Relaxed structures from a DFT study of the aqueous cleavage of the Ti-O bond of Ti(OH)3-OSi(OH)3 (a cluster model of a silicate of Ti) by OH⁻; 3 further explicit waters, hydrolysis

They can include metastable forms and fragments. Learned potentials proposed many of the starting structures.

The reactants' complex (13 H, 11 O, 1 Si and 1 Ti atoms, charge -1, singlet), relaxed in B3LYP-D4 in a continuum of water:
26
pbc="F F F"
O 2.156 0.028 0.185
Si 1.548 -1.457 0.537
O 2.691 -2.549 0.077
O 1.368 -1.577 2.16
O 0.143 -1.706 -0.224
Ti -1.471 -0.989 -0.844
O -2.488 -0.506 0.665
O -1.165 0.391 -1.781
O -2.374 -2.282 -1.84
O -1.138 2.743 -0.412
O 1.442 0.983 -2.212
O -0.745 0.001 2.808
O 0.665 2.043 1.565
H 1.975 0.376 -0.733
H 2.483 -3.49 0.171
H 0.592 -1.064 2.514
H -2.983 0.328 0.666
H -0.799 3.422 -1.013
H -2.581 -2.158 -2.778
H -1.166 1.911 -0.951
H 0.474 0.763 -2.14
H 1.769 0.454 -2.955
H -1.4 -0.227 2.107
H -0.305 0.813 2.457
H 1.266 1.413 1.115
H 0.044 2.338 0.856

The products' complex (13 H, 11 O, 1 Si and 1 Ti atoms, charge -1, singlet), relaxed in B3LYP-D4 in a continuum of water:
26
pbc="F F F"
O 2.154 3.029 1.621
Si 1.33 1.701 1.106
O -0.033 2.11 0.287
O 2.336 0.854 0.143
O 0.928 0.964 2.499
Ti -0.105 -2.173 -1.065
O -0.283 -2.738 0.728
O 1.536 -1.247 -1.242
O -1.509 -0.951 -1.505
O -0.15 -3.485 -2.088
O -0.389 1.439 -2.262
O -2.428 0.647 0.569
O -1.053 -0.814 2.483
H 2.583 3.578 0.948
H -0.079 1.923 -0.693
H 2.008 0.062 -0.374
H -0.418 -3.667 0.967
H 2.22 -1.533 -1.866
H -2.181 -1.211 -2.153
H 0.438 1.24 -2.729
H -0.79 0.554 -2.069
H 0.199 0.278 2.499
H -1.683 1.285 0.569
H -2.198 0.048 -0.181
H -1.674 -0.322 1.895
H -0.757 -1.57 1.914
